Relaxed structures from a DFT study of MeOH adsorbed on bare Si(100), with buckled dimers (p(2×2))

They can include metastable forms and reference structures, such as a clean host or a free molecule. Learned potentials proposed many of the starting structures, and made any amorphous part.

A slab (CH20OSi56), relaxed in r2SCAN+rVV10 with the first 32 atoms held:
78
Lattice="10.8715 0 0 0 10.8715 0 0 0 26" pbc="T T F"
H 0.814 0.797 5.007
H 6.227 0.815 5
H 1.92 1.904 5.007
H 7.338 1.927 5
H 3.515 3.532 5.007
H 8.969 3.509 5
H 4.622 4.638 5.007
H 10.08 4.62 5
H 6.25 6.233 5.007
H 0.791 6.251 5
H 7.356 7.339 5.007
H 1.903 7.362 5
H 3.533 8.945 5
H 8.951 8.968 5.007
H 4.644 10.056 5
H 10.057 10.074 5.007
Si 0 0 5.929
Si 5.436 0 5.929
Si 2.718 2.718 5.929
Si 8.154 2.718 5.929
Si 0 5.436 5.929
Si 5.436 5.436 5.929
Si 2.718 8.154 5.929
Si 8.154 8.154 5.929
Si 4.077 1.359 7.287
Si 9.513 1.359 7.287
Si 1.359 4.077 7.287
Si 6.795 4.077 7.287
Si 4.077 6.795 7.287
Si 9.513 6.795 7.287
Si 1.359 9.513 7.287
Si 6.795 9.513 7.287
Si 8.144 0.012 8.644
Si 5.486 2.671 8.64
Si 10.825 2.764 8.643
Si 2.708 5.447 8.645
Si 8.164 5.428 8.645
Si 0.046 8.111 8.643
Si 5.391 8.196 8.643
Si 2.727 10.857 8.643
Si 1.338 1.377 9.897
Si 4.106 4.055 9.896
Si 6.77 6.812 9.907
Si 9.534 9.496 9.903
Si 6.818 1.339 10.1
Si 9.491 4.101 10.099
Si 1.379 6.777 10.099
Si 4.053 9.528 10.098
Si 10.866 0.009 11.233
Si 2.72 2.714 11.204
Si 5.431 5.439 11.232
Si 8.151 8.159 11.224
Si 5.429 0.001 11.496
Si 8.149 2.729 11.509
Si 0.003 5.436 11.505
Si 2.719 8.149 11.514
Si 4.079 1.514 12.743
Si 1.408 3.934 12.712
Si 9.665 1.385 12.77
Si 6.628 4.067 12.77
Si 4.222 6.766 12.755
Si 9.501 6.942 12.753
Si 6.785 9.368 12.753
Si 1.204 9.514 12.76
Si 2.026 0.705 13.472
Si 7.435 6.13 13.482
Si 8.831 10.204 13.489
Si 3.355 4.802 13.721
Si 0.478 2.301 14.19
Si 4.991 3.135 14.234
Si 5.874 7.707 14.2
Si 10.392 8.623 14.197
H 1.922 7.038 15.154
H 0.786 5.663 15.309
O 2.833 5.238 15.494
C 1.689 6.129 15.701
H 2.748 4.422 16.012
H 1.611 6.334 16.766

A slab (CH20OSi56), relaxed in r2SCAN+rVV10 with the first 32 atoms held:
78
Lattice="10.8715 0 0 0 10.8715 0 0 0 26" pbc="T T F"
H 0.814 0.797 5.007
H 6.227 0.815 5
H 1.92 1.904 5.007
H 7.338 1.927 5
H 3.515 3.532 5.007
H 8.969 3.509 5
H 4.622 4.638 5.007
H 10.08 4.62 5
H 6.25 6.233 5.007
H 0.791 6.251 5
H 7.356 7.339 5.007
H 1.903 7.362 5
H 3.533 8.945 5
H 8.951 8.968 5.007
H 4.644 10.056 5
H 10.057 10.074 5.007
Si 0 0 5.929
Si 5.436 0 5.929
Si 2.718 2.718 5.929
Si 8.154 2.718 5.929
Si 0 5.436 5.929
Si 5.436 5.436 5.929
Si 2.718 8.154 5.929
Si 8.154 8.154 5.929
Si 4.077 1.359 7.287
Si 9.513 1.359 7.287
Si 1.359 4.077 7.287
Si 6.795 4.077 7.287
Si 4.077 6.795 7.287
Si 9.513 6.795 7.287
Si 1.359 9.513 7.287
Si 6.795 9.513 7.287
Si 8.15 0.007 8.647
Si 5.483 2.673 8.641
Si 10.819 2.765 8.639
Si 8.162 5.425 8.646
Si 2.705 5.457 8.64
Si 0.045 8.112 8.645
Si 5.392 8.192 8.645
Si 2.728 10.86 8.645
Si 1.326 1.379 9.893
Si 4.1 4.069 9.886
Si 6.773 6.81 9.912
Si 9.544 9.497 9.915
Si 6.822 1.337 10.095
Si 9.487 4.098 10.102
Si 1.379 6.779 10.103
Si 4.055 9.525 10.096
Si 2.707 2.742 11.178
Si 5.441 5.419 11.243
Si 8.155 8.153 11.228
Si 0.017 10.865 11.248
Si 8.161 2.707 11.516
Si 0.001 5.434 11.502
Si 2.717 8.155 11.519
Si 5.438 10.867 11.488
Si 4.029 1.513 12.651
Si 1.351 3.915 12.745
Si 9.685 1.369 12.774
Si 6.641 4.044 12.787
Si 4.226 6.788 12.768
Si 9.507 6.933 12.758
Si 6.799 9.368 12.754
Si 1.229 9.539 12.778
Si 3.402 4.725 13.477
Si 7.45 6.115 13.504
Si 8.864 10.184 13.481
Si 2.127 0.633 13.712
Si 0.459 2.284 14.24
Si 4.943 3.109 14.183
Si 5.89 7.705 14.206
Si 10.421 8.6 14.195
O 2.97 0.259 15.369
H 3.634 0.962 15.533
H 1.556 9.988 16.307
C 2.199 10.823 16.573
H 1.604 0.82 16.853
H 2.904 10.538 17.349

A slab (CH20OSi56), relaxed in r2SCAN+rVV10 with the first 32 atoms held:
78
Lattice="10.8715 0 0 0 10.8715 0 0 0 26" pbc="T T F"
H 0.814 0.797 5.007
H 6.227 0.815 5
H 1.92 1.904 5.007
H 7.338 1.927 5
H 3.515 3.532 5.007
H 8.969 3.509 5
H 4.622 4.638 5.007
H 10.08 4.62 5
H 6.25 6.233 5.007
H 0.791 6.251 5
H 7.356 7.339 5.007
H 1.903 7.362 5
H 3.533 8.945 5
H 8.951 8.968 5.007
H 4.644 10.056 5
H 10.057 10.074 5.007
Si 0 0 5.929
Si 5.436 0 5.929
Si 2.718 2.718 5.929
Si 8.154 2.718 5.929
Si 0 5.436 5.929
Si 5.436 5.436 5.929
Si 2.718 8.154 5.929
Si 8.154 8.154 5.929
Si 4.077 1.359 7.287
Si 9.513 1.359 7.287
Si 1.359 4.077 7.287
Si 6.795 4.077 7.287
Si 4.077 6.795 7.287
Si 9.513 6.795 7.287
Si 1.359 9.513 7.287
Si 6.795 9.513 7.287
Si 8.142 0.011 8.644
Si 5.483 2.669 8.64
Si 10.829 2.763 8.644
Si 2.707 5.446 8.645
Si 8.169 5.426 8.643
Si 0.043 8.109 8.644
Si 5.39 8.2 8.643
Si 2.727 10.862 8.645
Si 1.342 1.384 9.907
Si 4.099 4.049 9.896
Si 6.777 6.815 9.897
Si 9.53 9.491 9.904
Si 6.815 1.336 10.1
Si 9.497 4.101 10.099
Si 1.377 6.775 10.099
Si 4.053 9.534 10.099
Si 10.866 0.003 11.225
Si 2.715 2.723 11.232
Si 5.44 5.434 11.204
Si 8.144 8.16 11.233
Si 5.424 0.006 11.509
Si 8.152 2.725 11.497
Si 0.006 5.435 11.514
Si 2.718 8.151 11.505
Si 6.638 4.074 12.745
Si 4.219 6.745 12.713
Si 9.657 1.37 12.754
Si 4.086 1.527 12.772
Si 1.389 3.932 12.755
Si 9.509 6.949 12.76
Si 6.768 9.36 12.77
Si 1.212 9.524 12.754
Si 2.024 0.718 13.483
Si 7.447 6.127 13.474
Si 8.821 10.195 13.489
Si 3.352 4.798 13.723
Si 0.447 2.281 14.2
Si 5.018 3.162 14.238
Si 5.852 7.677 14.19
Si 10.401 8.634 14.197
H 1.091 6.198 15.139
H 2.443 7.363 15.287
O 2.907 5.325 15.493
C 1.993 6.454 15.687
H 3.721 5.433 16.011
H 1.784 6.539 16.749

A slab (CH20OSi56), relaxed in r2SCAN+rVV10 with the first 32 atoms held:
78
Lattice="10.8715 0 0 0 10.8715 0 0 0 26" pbc="T T F"
H 0.814 0.797 5.007
H 6.227 0.815 5
H 1.92 1.904 5.007
H 7.338 1.927 5
H 3.515 3.532 5.007
H 8.969 3.509 5
H 4.622 4.638 5.007
H 10.08 4.62 5
H 6.25 6.233 5.007
H 0.791 6.251 5
H 7.356 7.339 5.007
H 1.903 7.362 5
H 3.533 8.945 5
H 8.951 8.968 5.007
H 4.644 10.056 5
H 10.057 10.074 5.007
Si 0 0 5.929
Si 5.436 0 5.929
Si 2.718 2.718 5.929
Si 8.154 2.718 5.929
Si 0 5.436 5.929
Si 5.436 5.436 5.929
Si 2.718 8.154 5.929
Si 8.154 8.154 5.929
Si 4.077 1.359 7.287
Si 9.513 1.359 7.287
Si 1.359 4.077 7.287
Si 6.795 4.077 7.287
Si 4.077 6.795 7.287
Si 9.513 6.795 7.287
Si 1.359 9.513 7.287
Si 6.795 9.513 7.287
Si 8.144 0.012 8.644
Si 5.485 2.671 8.64
Si 10.826 2.764 8.643
Si 2.708 5.447 8.645
Si 8.164 5.428 8.645
Si 0.045 8.111 8.644
Si 5.391 8.196 8.644
Si 2.728 10.856 8.643
Si 1.339 1.378 9.897
Si 4.106 4.056 9.896
Si 6.77 6.812 9.908
Si 9.534 9.496 9.904
Si 6.819 1.339 10.1
Si 9.491 4.101 10.099
Si 1.379 6.777 10.1
Si 4.053 9.528 10.099
Si 10.866 0.01 11.233
Si 2.72 2.714 11.205
Si 5.431 5.439 11.233
Si 8.151 8.159 11.226
Si 5.429 0.002 11.497
Si 8.148 2.731 11.51
Si 0.004 5.436 11.506
Si 2.719 8.148 11.515
Si 4.081 1.516 12.745
Si 1.41 3.936 12.714
Si 9.666 1.387 12.77
Si 6.628 4.068 12.772
Si 4.222 6.765 12.756
Si 9.502 6.942 12.754
Si 6.784 9.369 12.754
Si 1.205 9.517 12.76
Si 2.027 0.708 13.474
Si 7.436 6.13 13.485
Si 8.831 10.205 13.489
Si 3.357 4.802 13.725
Si 0.478 2.302 14.191
Si 4.993 3.135 14.239
Si 5.874 7.708 14.2
Si 10.392 8.625 14.197
H 1.99 7.08 15.15
H 0.801 5.747 15.272
O 2.828 5.246 15.495
C 1.712 6.177 15.686
H 2.699 4.43 16.005
H 1.619 6.378 16.75
